Relaxed structures: amorphous Ti0.6La0.4O1.54N0.17 on 4H-SiC

The learned potential PET-MAD made the insulator by melting and quenching. DFT then relaxed each cell, the stacks only partly.

A periodic stack with two interfaces, and hydrogen caps where the channel is cut (C120H24La14N8O63Si120Ti21), relaxed in r2SCAN:
370
Lattice="9.2284 5.328 0 -9.2284 5.328 0 0 0 44.8774" pbc="T T T"
Si 1.527 2.651 0.002
Si -0.039 5.359 0.029
Si 1.518 8.003 0.006
Si -0.01 0.02 0.063
Si -1.536 2.671 0.058
Si -3.073 5.336 0.068
Si -1.556 8.01 0.055
C -3.07 1.774 0.646
C 3.068 1.775 0.608
C -4.636 4.447 0.586
C 1.521 4.449 0.57
C 4.604 4.431 0.578
C -7.687 4.457 0.617
C 7.69 4.452 0.644
C 3.088 7.116 0.562
C -0.002 1.784 0.651
C -1.542 4.447 0.667
C -3.082 7.116 0.652
C -0.012 7.119 0.656
Si 0 1.776 2.531
Si -7.683 4.444 2.51
Si -4.625 4.44 2.498
Si -1.538 4.441 2.537
Si 1.537 4.44 2.492
Si 4.61 4.436 2.487
Si 7.69 4.442 2.525
Si -6.153 7.1 2.502
Si -3.078 7.108 2.529
Si -0.002 7.106 2.529
Si 3.081 7.105 2.486
Si 6.151 7.102 2.518
C -1.538 0.888 3.142
C 1.538 0.888 3.142
C -6.152 3.552 3.142
C -3.076 3.552 3.142
C 0 3.552 3.142
C 3.076 3.552 3.142
C 6.152 3.552 3.142
C -4.614 6.216 3.142
C -1.538 6.216 3.142
C 1.538 6.216 3.142
C 4.614 6.216 3.142
C 0 8.88 3.142
Si -1.538 0.888 5.036
Si 1.538 0.888 5.036
Si -6.152 3.552 5.036
Si -3.076 3.552 5.036
Si 0 3.552 5.036
Si 3.076 3.552 5.036
Si 6.152 3.552 5.036
Si -4.614 6.216 5.036
Si -1.538 6.216 5.036
Si 1.538 6.216 5.036
Si 4.614 6.216 5.036
Si 0 8.88 5.036
C -3.076 1.776 5.666
C 0 1.776 5.666
C 3.076 1.776 5.666
C -7.69 4.44 5.666
C -4.614 4.44 5.666
C -1.538 4.44 5.666
C 1.538 4.44 5.666
C 4.614 4.44 5.666
C 7.69 4.44 5.666
C -3.076 7.104 5.666
C 0 7.104 5.666
C 3.076 7.104 5.666
Si -3.076 1.776 7.554
Si 0 1.776 7.554
Si 3.076 1.776 7.554
Si -7.69 4.44 7.554
Si -4.614 4.44 7.554
Si -1.538 4.44 7.554
Si 1.538 4.44 7.554
Si 4.614 4.44 7.554
Si 7.69 4.44 7.554
Si -3.076 7.104 7.554
Si 0 7.104 7.554
Si 3.076 7.104 7.554
C 0 0 8.178
C -4.614 2.664 8.178
C -1.538 2.664 8.178
C 1.538 2.664 8.178
C 4.614 2.664 8.178
C -6.152 5.328 8.178
C -3.076 5.328 8.178
C 0 5.328 8.178
C 3.076 5.328 8.178
C 6.152 5.328 8.178
C -1.538 7.992 8.178
C 1.538 7.992 8.178
Si 0 0 10.071
Si -4.614 2.664 10.071
Si -1.538 2.664 10.071
Si 1.538 2.664 10.071
Si 4.614 2.664 10.071
Si -6.152 5.328 10.071
Si -3.076 5.328 10.071
Si 0 5.328 10.071
Si 3.076 5.328 10.071
Si 6.152 5.328 10.071
Si -1.538 7.992 10.071
Si 1.538 7.992 10.071
C -3.076 1.776 10.702
C 0 1.776 10.702
C 3.076 1.776 10.702
C -7.69 4.44 10.702
C -4.614 4.44 10.702
C -1.538 4.44 10.702
C 1.538 4.44 10.702
C 4.614 4.44 10.702
C 7.69 4.44 10.702
C -3.076 7.104 10.702
C 0 7.104 10.702
C 3.076 7.104 10.702
H -3.076 1.776 11.772
H 0 1.776 11.772
H 3.076 1.776 11.772
H -7.69 4.44 11.772
H -4.614 4.44 11.772
H -1.538 4.44 11.772
H 1.538 4.44 11.772
H 4.614 4.44 11.772
H 7.69 4.44 11.772
H -3.076 7.104 11.772
H 0 7.104 11.772
H 3.076 7.104 11.772
H -3.076 1.776 15.632
H 0 1.776 15.632
H 3.076 1.776 15.632
H -7.69 4.44 15.632
H -4.614 4.44 15.632
H -1.538 4.44 15.632
H 1.538 4.44 15.632
H 4.614 4.44 15.632
H 7.69 4.44 15.632
H -3.076 7.104 15.632
H 0 7.104 15.632
H 3.076 7.104 15.632
C -3.076 1.776 16.702
C 0 1.776 16.702
C 3.076 1.776 16.702
C -7.69 4.44 16.702
C -4.614 4.44 16.702
C -1.538 4.44 16.702
C 1.538 4.44 16.702
C 4.614 4.44 16.702
C 7.69 4.44 16.702
C -3.076 7.104 16.702
C 0 7.104 16.702
C 3.076 7.104 16.702
Si 0 0 17.333
Si -4.614 2.664 17.333
Si -1.538 2.664 17.333
Si 1.538 2.664 17.333
Si 4.614 2.664 17.333
Si -6.152 5.328 17.333
Si -3.076 5.328 17.333
Si 0 5.328 17.333
Si 3.076 5.328 17.333
Si 6.152 5.328 17.333
Si -1.538 7.992 17.333
Si 1.538 7.992 17.333
C 0 0 19.227
C -4.614 2.664 19.227
C -1.538 2.664 19.227
C 1.538 2.664 19.227
C 4.614 2.664 19.227
C -6.152 5.328 19.227
C -3.076 5.328 19.227
C 0 5.328 19.227
C 3.076 5.328 19.227
C 6.152 5.328 19.227
C -1.538 7.992 19.227
C 1.538 7.992 19.227
Si -3.076 1.776 19.85
Si 0 1.776 19.85
Si 3.076 1.776 19.85
Si -7.69 4.44 19.85
Si -4.614 4.44 19.85
Si -1.538 4.44 19.85
Si 1.538 4.44 19.85
Si 4.614 4.44 19.85
Si 7.69 4.44 19.85
Si -3.076 7.104 19.85
Si 0 7.104 19.85
Si 3.076 7.104 19.85
C -3.076 1.776 21.738
C 0 1.776 21.738
C 3.076 1.776 21.738
C -7.69 4.44 21.738
C -4.614 4.44 21.738
C -1.538 4.44 21.738
C 1.538 4.44 21.738
C 4.614 4.44 21.738
C 7.69 4.44 21.738
C -3.076 7.104 21.738
C 0 7.104 21.738
C 3.076 7.104 21.738
Si -1.538 0.888 22.369
Si 1.538 0.888 22.369
Si -6.152 3.552 22.369
Si -3.076 3.552 22.369
Si 0 3.552 22.369
Si 3.076 3.552 22.369
Si 6.152 3.552 22.369
Si -4.614 6.216 22.369
Si -1.538 6.216 22.369
Si 1.538 6.216 22.369
Si 4.614 6.216 22.369
Si 0 8.88 22.369
C -1.538 0.888 24.262
C 1.538 0.888 24.262
C -6.152 3.552 24.262
C -3.076 3.552 24.262
C 0 3.552 24.262
C 3.076 3.552 24.262
C 6.152 3.552 24.262
C -4.614 6.216 24.262
C -1.538 6.216 24.262
C 1.538 6.216 24.262
C 4.614 6.216 24.262
C 0 8.88 24.262
Si -3.08 1.783 24.886
Si 0.004 1.779 24.881
Si -7.684 4.439 24.893
Si -4.614 4.432 24.91
Si -1.543 4.434 24.9
Si 1.533 4.447 24.909
Si 4.617 4.439 24.903
Si -6.157 7.1 24.886
Si -3.072 7.095 24.881
Si 0.005 7.1 24.886
Si 3.082 7.101 24.912
Si -1.535 9.763 24.867
C -1.524 9.756 26.746
C -3.075 1.79 26.761
C 0.014 1.78 26.764
C 3.066 1.77 26.773
C -7.676 4.436 26.787
C -4.618 4.422 26.809
C -1.547 4.419 26.801
C 4.632 4.428 26.823
C 1.522 4.455 26.816
C -3.06 7.08 26.763
C 0.011 7.098 26.759
C 3.094 7.092 26.798
Si -9.215 5.327 27.335
Si 6.194 5.355 27.332
Si -4.604 7.945 27.349
Si -1.52 7.98 27.344
Si -1.531 2.644 27.391
Si 1.539 2.679 27.4
Si -6.147 5.32 27.416
Si -3.085 5.299 27.438
Si -0.034 5.339 27.424
Si 1.558 7.972 27.412
Si 3.067 5.332 27.463
Si 4.617 7.972 27.492
O -1.488 2.463 29.042
O 1.548 2.729 29.045
O 9.153 5.361 28.98
O 6.364 5.467 28.978
O -4.61 7.775 29.002
O -1.489 7.918 29.016
O 1.555 8 29.016
O 3.122 5.26 29.076
O -6.048 5.4 29.079
O -0.302 5.447 29.051
O 4.676 7.94 29.121
N -3.137 5.413 29.191
Ti -1.416 0.93 30.036
Ti -4.611 6.104 30.038
Ti -1.497 6.417 30.052
La 4.725 4.406 30.317
La 0.593 9.047 30.651
Ti 1.563 2.629 30.839
O 7.625 4.506 31.047
O 0.298 1.391 31.232
La -4.547 2.728 31.335
O -3.187 6.896 31.309
O 3.372 2.391 31.437
O -0.391 6.915 31.433
O -2.427 1.423 31.619
O -5.086 5.181 31.832
O 0.916 3.934 31.904
O 3.64 5.779 32.148
O 2.316 8.533 32.236
Ti -4.348 7.403 32.59
Ti 7.024 5.065 32.693
N 5.517 3.791 32.763
La 1.103 6.16 33.084
La -0.73 2.703 33.153
O -2.944 3.582 33.206
Ti -6.245 4.613 33.245
Ti 4.354 5.087 33.691
O 8.419 5.093 33.723
O -7.371 5.7 34.019
O 5.874 6.04 34.026
O -1.168 5.321 34.166
Ti -2.924 5.015 34.304
O -4.128 6.549 34.263
O -5.345 3.615 34.511
O 3.663 3.622 34.836
O 3.335 6.266 34.806
O 1.066 8.036 34.801
O 1.256 4.765 35.045
O -0.878 2.336 35.392
Ti 2.643 7.969 35.554
La 0.332 10.383 35.783
La -3.037 2.045 36.014
O -2.954 4.421 36.009
Ti -4.562 7.659 36.012
Ti 2.712 4.86 36.166
O -2.751 7.972 36.439
La -0.543 4.587 36.57
O -6.864 4.037 36.73
O 7.259 5.532 37.124
O 2.766 6.673 37.071
N 4.418 4.049 37.226
N -5.286 6.465 37.218
Ti 6.235 4.046 37.549
O 1.594 4.26 37.541
O 1.14 0.852 37.969
O -1.902 3.017 38.126
Ti -6.48 5.277 38.206
N 0.336 8.267 38.282
O -1.496 6.042 38.439
Ti 2.057 7.574 38.554
La 2.876 2.835 38.875
O -5.891 3.517 39.036
La -3.296 4.782 39.051
Ti -1.042 7.636 39.209
La -0.913 1.318 39.267
O -2.399 9.047 39.312
O -5.906 5.997 39.846
O 2.093 6.63 40.087
O 0.938 2.117 40.716
O 3.498 3.941 40.714
O -2.691 1.923 40.809
O -3.192 6.806 41.022
O -0.537 7.411 41.028
O -1.521 4.548 41.076
O 0.904 9.948 41.069
O -4.189 4.301 41.156
La 3.113 8.344 41.492
La 5.529 4.008 41.611
La 1.481 4.517 41.694
Ti -2.768 3.187 42.048
Ti 1.388 0.882 42.069
Ti -1.618 6.082 42.051
Ti -4.469 5.978 42.163
Ti 0.009 8.834 42.311
N -6.22 5.457 42.982
O 1.466 2.513 43.235
O -4.375 2.688 43.194
O 3.02 5.329 43.168
N -3.037 5.372 43.218
O -4.57 7.757 43.207
N 1.356 8.092 43.167
O -1.536 2.717 43.306
O -9.192 5.339 43.261
O 6.207 5.303 43.253
O -0.194 5.473 43.256
O -1.554 8.044 43.262
Si -4.567 2.663 44.842
Si -6.176 5.348 44.778
Si 3.075 5.335 44.795
Si 6.156 5.335 44.857
Si -4.621 7.968 44.855
